Relaxed structures: P63mc GaN(11-20) on Pnma CaMnO3(010)

1 cell of GaN(11-20) on 1 of CaMnO3(010), with [0001] along [001]; the film is strained by +1.2% and −4.2% in the plane and +1.4% along its normal. The learned potential PET-MAD placed the film on the substrate, for up to three pairs of terminations. DFT then relaxed up to 6 Å on each side of the interface, with the rest of the substrate held and the rest of the film rigid, and the same atoms of each slab alone.

The strained slab of P63mc GaN(11-20) alone (24 Ga and 24 N atoms), relaxed in r2SCAN+rVV10:
48
Lattice="5.2433 0 0 0 5.2808 0 0 0 32" pbc="T T F"
N 0.135 0.384 7.113
N 2.756 2.243 7.113
Ga 1.945 0.594 7.325
Ga 4.567 2.033 7.325
N 0.131 3.043 8.742
Ga 2.082 3.078 8.705
Ga 4.704 4.83 8.704
N 2.753 4.865 8.743
N 0.122 0.395 10.353
Ga 2.075 0.429 10.371
N 2.743 2.233 10.354
Ga 4.696 2.199 10.371
N 0.127 3.045 11.969
Ga 2.079 3.064 11.964
Ga 4.701 4.846 11.964
N 2.749 4.864 11.969
N 0.126 0.405 13.576
Ga 2.078 0.423 13.577
N 2.747 2.224 13.577
Ga 4.699 2.207 13.576
N 0.126 3.046 15.189
Ga 2.078 3.063 15.191
Ga 4.699 4.847 15.19
N 2.747 4.865 15.191
N 0.126 0.405 16.803
Ga 2.078 0.423 16.804
N 2.747 2.224 16.804
Ga 4.699 2.207 16.803
N 0.126 3.046 18.417
Ga 2.078 3.063 18.418
Ga 4.699 4.847 18.417
N 2.747 4.865 18.418
N 0.126 0.405 20.031
Ga 2.078 0.423 20.032
N 2.747 2.224 20.032
Ga 4.699 2.207 20.031
N 0.119 3.036 21.647
Ga 2.072 3.07 21.623
Ga 4.693 4.84 21.622
N 2.74 4.873 21.648
N 0.128 0.401 23.254
Ga 2.08 0.441 23.291
N 2.748 2.227 23.255
Ga 4.699 2.188 23.291
Ga 1.94 3.24 24.662
Ga 4.562 4.668 24.661
N 0.131 3.019 24.887
N 2.754 4.889 24.887

The interface (12 Ca, 24 Ga, 12 Mn, 24 N and 36 O atoms), relaxed in r2SCAN+rVV10:
108
Lattice="5.2433 0 0 0 5.2808 0 0 0 53.76" pbc="T T F"
O 0.865 1.437 6.631
O 1.759 4.077 6.631
Mn 2.286 2.449 7.133
Mn 0.339 5.09 7.133
O 3.571 1.337 7.262
O 4.296 3.978 7.264
Ca 5.009 2.422 8.82
Ca 2.858 5.061 8.82
O 0.52 0.163 8.94
O 2.102 2.802 8.939
O 3.749 1.175 10.466
O 4.117 3.815 10.465
Mn 0.047 0.015 10.789
Mn 2.575 2.656 10.789
O 1.127 1.508 11.11
O 1.495 4.148 11.11
Ca 2.583 0.209 12.643
O 2.974 2.588 12.643
Ca 0.039 2.849 12.643
O 4.891 5.229 12.643
O 1.099 1.53 14.234
O 1.523 4.17 14.234
Mn 0 0 14.495
Mn 2.622 2.64 14.495
O 3.72 1.11 14.757
O 4.145 3.751 14.757
O 0.352 0.052 16.348
Ca 5.205 2.431 16.348
O 2.27 2.692 16.348
Ca 2.66 5.072 16.348
O 3.72 1.11 17.939
O 4.145 3.751 17.939
Mn 0 0 18.2
Mn 2.622 2.64 18.2
O 1.099 1.53 18.462
O 1.523 4.17 18.462
Ca 2.583 0.209 20.053
O 2.974 2.588 20.053
Ca 0.039 2.849 20.053
O 4.891 5.229 20.053
O 1.099 1.53 21.643
O 1.523 4.17 21.643
Mn 0 0 21.905
Mn 2.622 2.64 21.905
O 3.72 1.11 22.167
O 4.145 3.751 22.167
O 0.321 0.005 23.75
Ca 5.212 2.459 23.752
O 2.303 2.719 23.754
Ca 2.653 5.108 23.758
O 3.803 1.172 25.388
O 4.076 3.806 25.456
Mn 2.603 2.628 25.628
Mn 0.021 5.251 25.631
O 1.186 1.438 25.729
O 1.447 4.071 25.873
Ca 5.16 2.573 27.245
Ca 2.645 0.153 27.274
O 5.103 0.11 27.529
O 2.82 2.503 27.555
N 0.422 3.055 29.421
Ga 2.314 3.099 29.412
Ga 4.912 4.795 29.433
N 3.022 4.847 29.454
N 0.403 0.418 30.976
Ga 2.351 0.415 30.994
N 3.031 2.208 30.975
Ga 4.981 2.214 30.976
N 0.401 3.047 32.609
Ga 2.353 3.062 32.59
Ga 4.971 4.848 32.593
N 3.022 4.863 32.62
N 0.399 0.406 34.209
Ga 2.35 0.423 34.212
N 3.021 2.224 34.209
Ga 4.973 2.207 34.207
N 0.4 3.045 35.819
Ga 2.353 3.063 35.82
Ga 4.974 4.847 35.819
N 3.021 4.865 35.82
N 0.4 0.405 37.432
Ga 2.353 0.423 37.434
N 3.021 2.224 37.434
Ga 4.974 2.206 37.433
N 0.4 3.045 39.046
Ga 2.353 3.063 39.047
Ga 4.974 4.847 39.046
N 3.021 4.865 39.048
N 0.4 0.405 40.66
Ga 2.353 0.423 40.661
N 3.021 2.224 40.661
Ga 4.974 2.206 40.66
N 0.4 3.045 42.274
Ga 2.353 3.063 42.275
Ga 4.974 4.847 42.274
N 3.021 4.865 42.275
N 0.394 0.395 43.89
Ga 2.346 0.43 43.866
N 3.014 2.233 43.891
Ga 4.968 2.199 43.865
N 0.402 3.042 45.497
Ga 2.354 3.081 45.534
Ga 4.974 4.828 45.534
N 3.022 4.868 45.498
Ga 2.215 0.6 46.906
Ga 4.837 2.028 46.904
N 0.406 0.378 47.13
N 3.029 2.248 47.131
